Relaxed surfaces of YGd3O6 (Ia-3)

Miller indices refer to the conventional cell with roughly a = 10.7 Å. A slab's termination, or an adsorbate's site, needn't be the most stable one. Unless it was free, the lattice is the bulk crystal's, which may come from another functional.

A (111) slab (48 Gd, 96 O and 16 Y atoms), relaxed in r2SCAN+rVV10:
160
Lattice="15.1625 0 0 7.5812 13.1311 0 0 0 26.7765" pbc="T T F"
O 15.166 2.095 7.769
O 9.394 12.081 7.769
O 20.928 12.087 7.769
O 3.865 1.988 8.082
O 11.508 2.353 8.082
O 7.371 8.79 8.082
O 7.386 2.217 8.231
O 9.549 5.288 8.231
O 5.809 5.626 8.231
O 13.083 5.269 8.267
O 19.221 8.696 8.267
O 13.184 12.298 8.267
Y 0 0 8.529
Gd 11.716 0.172 8.646
Gd 1.872 2.899 8.646
Gd 9.478 3.041 8.574
Gd 5.476 3.403 8.574
Gd 7.79 6.688 8.574
Gd 9.156 10.061 8.646
Gd 13.497 3.138 8.823
Gd 20.859 10.12 8.823
Gd 11.132 13.005 8.823
Y 7.483 0.079 8.859
Y 11.353 6.441 8.859
Y 3.908 6.611 8.859
Gd 14.843 6.376 9.064
Gd 17.382 9.667 9.064
Gd 13.262 10.22 9.064
O 16.871 7.407 9.212
O 13.142 7.948 9.212
O 15.475 10.907 9.212
O 9.574 0.759 9.44
O 3.452 4.46 9.44
O 9.718 7.912 9.44
O 15.505 4.307 9.636
O 11.14 10.681 9.636
O 18.842 11.274 9.636
O 13.388 0.939 9.822
O 1.7 1.067 9.822
O 7.655 11.125 9.822
O 5.855 3.297 10.775
O 9.379 3.422 10.775
O 7.51 6.412 10.775
O 7.251 0.069 11.034
O 11.477 6.245 11.034
O 4.016 6.817 11.034
O 13.128 3.565 11.174
O 20.673 9.587 11.174
O 11.686 13.11 11.174
O 14.874 6.59 11.283
O 17.181 9.586 11.283
O 13.433 10.086 11.283
Gd 9.246 1.226 11.637
Gd 4.019 4.511 11.637
Gd 9.478 7.395 11.637
Gd 17.032 7.332 11.658
Gd 12.996 7.846 11.658
Gd 15.459 11.084 11.658
Y 15.135 4.328 11.846
Y 7.581 4.377 11.833
Y 19.009 10.944 11.846
Y 11.343 10.991 11.846
Gd 2.128 0.93 12.016
Gd 5.644 1.375 12.034
Gd 13.293 1.378 12.016
Gd 11.149 4.2 12.034
Gd 5.95 7.556 12.034
Gd 7.323 10.823 12.016
O 15.406 2.167 12.387
O 9.336 11.837 12.387
O 20.746 12.258 12.387
O 17.179 5.189 12.518
O 11.067 8.791 12.518
O 17.242 12.283 12.518
O 11.136 1.946 12.656
O 3.698 2.514 12.656
O 7.909 8.671 12.656
O 7.653 2.358 12.904
O 5.797 5.324 12.904
O 9.294 5.449 12.904
O 13.45 7.682 13.873
O 16.947 7.807 13.873
O 15.09 10.773 13.873
O 14.835 4.46 14.121
O 19.045 10.617 14.121
O 11.607 11.185 14.121
O 5.502 0.848 14.258
O 11.677 4.34 14.258
O 5.565 7.942 14.258
O 1.998 0.873 14.389
O 13.408 1.294 14.389
O 7.338 10.965 14.389
Gd 16.793 5.576 14.742
Gd 11.594 8.931 14.742
Gd 17.1 11.756 14.742
Gd 15.421 2.308 14.761
Gd 9.451 11.753 14.761
Gd 20.615 12.201 14.761
Y 11.401 2.14 14.93
Y 3.734 2.187 14.93
Y 7.608 8.804 14.93
Y 15.162 8.754 14.943
Gd 7.285 2.047 15.118
Gd 9.748 5.285 15.118
Gd 13.266 5.736 15.14
Gd 5.711 5.799 15.118
Gd 18.724 8.62 15.14
Gd 13.497 11.905 15.14
O 9.311 3.045 15.493
O 5.562 3.545 15.493
O 7.87 6.542 15.493
O 11.058 0.021 15.602
O 2.071 3.544 15.602
O 9.615 9.566 15.602
O 18.728 6.314 15.743
O 11.267 6.886 15.743
O 15.493 13.061 15.743
O 15.234 6.719 16.002
O 13.364 9.709 16.002
O 16.889 9.834 16.002
O 15.089 2.006 16.955
O 21.043 12.064 16.955
O 9.355 12.192 16.955
O 3.901 1.857 17.141
O 11.604 2.45 17.141
O 7.239 8.824 17.141
O 13.026 5.22 17.336
O 19.292 8.671 17.336
O 13.17 12.372 17.336
O 7.269 2.224 17.564
O 9.602 5.183 17.564
O 5.873 5.724 17.564
Gd 9.481 2.911 17.713
Gd 5.361 3.464 17.713
Gd 7.901 6.756 17.713
Y 18.835 6.521 17.917
Y 11.392 6.69 17.917
Y 15.26 13.052 17.917
Gd 11.612 0.126 17.954
Gd 1.884 3.011 17.954
Gd 9.247 9.993 17.954
Gd 13.588 3.07 18.131
Gd 20.872 10.232 18.131
Gd 11.027 12.959 18.131
Y 0 0 18.248
Gd 14.954 6.443 18.203
Gd 17.268 9.728 18.203
Gd 13.266 10.09 18.203
O 9.56 0.833 18.51
O 3.523 4.435 18.51
O 16.935 7.505 18.546
O 13.194 7.843 18.546
O 9.661 7.862 18.51
O 15.358 10.914 18.546
O 15.373 4.341 18.695
O 11.235 10.778 18.695
O 18.879 11.143 18.695
O 1.816 1.044 19.008
O 13.35 1.05 19.008
O 7.578 11.037 19.008

A (110) slab (24 Gd, 48 O and 8 Y atoms), relaxed in r2SCAN+rVV10 with the first 33 atoms held:
80
Lattice="9.2851 0 0 -3.095 8.7541 0 0 0 29.2079" pbc="T T F"
O 6.907 6.246 11.716
Y 1.548 2.189 11.799
Y 4.643 6.566 11.799
O 2.379 6.885 11.882
O 8.569 1.957 12.034
Gd -1.349 4.237 12.041
O 2.22 0.025 12.117
Gd 1.746 5.331 13.451
O 5.315 7.923 13.514
O 5.315 0.806 13.556
O 4.106 5.256 13.597
Gd 4.444 3.003 13.694
Gd -1.746 7.38 13.694
O 2.084 3.091 13.832
O 6.682 3.435 13.791
Gd 7.539 1.234 13.937
O -0.492 5.463 13.875
Gd 4.444 6.706 15.347
O -0.716 8.666 15.271
O 2.084 6.542 15.354
O -0.492 2.349 15.506
Y 4.643 0 15.589
Y -1.548 4.377 15.589
O 6.682 6.405 15.673
Gd 1.746 2.048 15.832
O 4.106 2.212 15.824
O 6.907 0.088 15.907
Gd -1.349 7.52 17.242
O 6.682 3.291 17.304
O 4.106 5.663 17.347
O -0.492 5.319 17.387
Gd 7.936 1.374 17.485
Gd 1.746 5.751 17.485
O 8.329 2.15 7.834
O 5.528 4.308 7.766
Gd 1.247 2.364 7.917
O 3.454 1.84 8.049
O 2.766 6.986 7.996
Y 7.674 4.335 8.162
Y 1.521 8.716 8.198
Gd 4.883 6.35 8.298
O 0.724 4.366 8.398
O -2.081 6.498 8.353
Gd 4.756 3.113 9.498
O 0.499 7.664 9.73
O 5.648 0.937 9.783
O 0.987 1.309 9.781
Gd 1.767 5.748 9.814
Gd 7.91 1.346 9.896
O 3.989 5.213 10.032
O 5.192 7.865 10.034
O 7.015 3.524 10.07
Gd -1.772 7.767 10.129
O 3.807 2.422 11.545
O 0.883 4.367 11.467
Gd 4.426 0.144 11.601
O 2.096 3.506 17.571
O 0.871 0.839 17.651
Gd 4.428 3.43 17.691
O 0.891 7.973 17.652
Gd 7.548 4.48 19.134
O 6.887 6.758 19.104
O 4.008 8.694 19.095
O 3.802 1.908 19.334
Y 4.637 6.543 19.419
Y 1.498 2.203 19.458
O -0.74 2.486 19.45
O 2.356 6.313 19.624
O 5.307 4.374 19.743
Gd 1.729 8.627 19.725
O 0.949 0.727 20.931
Gd 7.954 0.828 20.961
O -0.799 5.196 21.041
Gd 4.411 2.986 21.127
O 2.287 3.618 21.108
Gd -1.778 7.36 21.15
O 5.803 1.331 21.332
O 0.493 7.68 21.283
Gd 1.252 5.587 21.366
O 5.227 7.395 21.378

A (312) slab (48 Gd, 96 O and 16 Y atoms), relaxed in r2SCAN+rVV10 with the first 68 atoms held:
160
Lattice="9.2851 0 0 3.095 23.1611 0 0 0 28.3308" pbc="T T F"
O 3.97 20.185 11.805
O 10.002 10.775 11.883
Gd 10.634 16.491 11.937
O 2.603 5.03 12.044
O 8.274 16.372 12.05
O 11.664 22.63 12.066
Y 7.738 10.753 12.212
Y 4.643 22.334 12.212
O 7.201 5.134 12.375
O 3.587 16.477 12.38
O 6.907 22.038 12.359
Gd 4.841 5.016 12.488
O 5.474 10.732 12.542
O 2.22 1.321 12.62
O 9.777 6.919 12.787
Gd 4.841 18.347 12.837
O 7.066 18.919 12.844
O 5.179 7.257 12.862
O 3.587 13 12.903
Gd 7.539 7.296 13.02
Gd 4.444 1.029 13.112
Gd 10.634 12.609 13.112
O 8.274 12.766 13.158
Gd 1.349 9.046 13.37
O 10.161 20.453 13.421
O 5.474 3.034 13.462
Y 7.738 3.309 13.645
Y 4.643 14.889 13.645
O 0.716 3.583 13.828
O 8.41 9.326 13.869
Gd 7.936 20.732 13.92
O 10.296 17.012 14.132
Gd 1.746 5.588 14.178
Gd 7.936 17.169 14.178
Gd 11.031 22.483 14.27
O 2.22 10.859 14.446
O 5.698 16.778 14.388
O 4.106 22.521 14.429
Gd 4.444 11.432 14.453
O 8.793 22.859 14.503
O 3.97 5.296 14.67
O 3.812 19.047 14.749
Gd 1.349 1.601 14.803
O 8.274 1.483 14.915
O 2.379 7.74 14.932
O 5.698 13.302 14.91
Y 4.643 7.445 15.078
Y 10.833 19.025 15.078
O 3.587 1.588 15.246
O 6.907 7.149 15.224
O 10.296 13.406 15.24
Gd 7.936 13.288 15.353
O 8.569 19.004 15.407
O 5.315 9.593 15.485
Gd 4.841 3.458 15.702
O 7.066 4.03 15.71
O 3.587 15.191 15.652
O 8.274 15.529 15.727
O 6.682 21.272 15.768
Gd 10.634 15.568 15.886
Gd 7.539 9.301 15.978
Gd 4.444 20.881 15.978
O 11.369 21.038 16.024
Gd 4.444 17.318 16.235
O 0.875 5.563 16.286
O 8.569 11.306 16.327
Y 4.643 0 16.511
Y 1.548 11.581 16.511
O 3.98 4.059 7.683
O 6.919 10.265 7.971
Y 4.892 9.938 8.106
Gd 1.926 4.374 8.322
O 4.07 0.46 8.432
Gd 1.842 0.614 8.628
Gd 4.942 5.808 8.604
Gd 8.104 12.19 8.609
O 9.08 0.506 8.78
O 7.204 6.17 8.788
O 10.187 11.855 8.864
O 2.787 6.221 8.993
O 6.887 2.616 9.084
O 5.197 8.189 9.071
Gd 7.659 8.215 9.124
Y 4.762 2.415 9.192
O 8.571 14.214 9.189
O 2.334 2.595 9.543
O 9.803 8.373 9.54
Y 10.857 14.081 9.467
O 3.757 13.732 9.579
O 7.071 19.977 9.727
O 3.992 10.635 9.84
O 2.255 16.089 9.812
Gd 5.007 19.92 9.775
O 9.817 4.817 10.017
O 5.182 22.09 9.991
Gd 1.691 10.104 10.061
O 9.782 21.775 10.124
Gd 7.656 22.226 10.131
Gd 7.578 4.316 10.222
Gd 7.615 0.775 10.335
O 5.184 4.55 10.297
Gd 4.34 15.878 10.332
O 7.108 12.116 10.514
O 5.476 17.825 10.499
Y 1.559 6.629 10.785
Y 7.819 18.299 10.913
O 5.263 1.095 10.954
Gd 4.823 12.501 11.055
O 9.964 18.468 11.097
O 7.182 8.757 11.215
Gd 4.847 8.864 11.369
Gd 7.932 14.247 11.395
Gd 10.931 20.517 11.412
O 2.631 8.592 11.527
O 10.271 14.198 11.538
O 8.449 2.621 11.562
Gd 1.34 3.143 11.62
O 5.69 14.534 11.632
Gd 7.966 5.746 16.715
O 3.883 11.885 16.698
O 11.47 17.618 16.71
O 0.972 2.195 16.959
Gd 4.883 13.934 16.98
O 5.516 19.039 17.01
Gd 7.906 2.198 17.119
O 5.673 1.971 17.234
Gd 1.773 7.559 17.185
O 4.2 7.601 17.277
Gd 7.576 19.762 17.318
O 8.767 7.989 17.374
O 2.256 9.694 17.457
O 7.09 13.532 17.55
O 3.769 4.12 17.597
Gd 4.399 9.843 17.566
O 8.844 21.588 17.57
O 5.529 15.881 17.655
Y 7.754 15.854 17.819
O 4.016 21.874 17.865
O 9.93 15.547 17.989
Y 1.496 4.116 18.073
Gd 11.002 21.588 18.178
O 3.499 0.506 18.327
O 8.36 17.865 18.321
O 8.512 4.164 18.355
O 6.664 9.897 18.357
O 6.627 6.332 18.506
Gd 8.077 11.822 18.455
O 10.057 12.111 18.474
Gd 1.321 0.703 18.644
O 8.295 0.684 18.627
Gd 10.493 17.722 18.698
Gd 4.337 5.832 18.794
O 2.177 6.153 18.845
Gd 4.313 2.386 19.054
Y 7.651 8.056 19.233
O 10.882 19.691 19.188
O 2.192 2.701 19.545
O 5.36 4.259 20.063
Gd 7.413 4.887 20.13
O 7.954 6.808 20.842
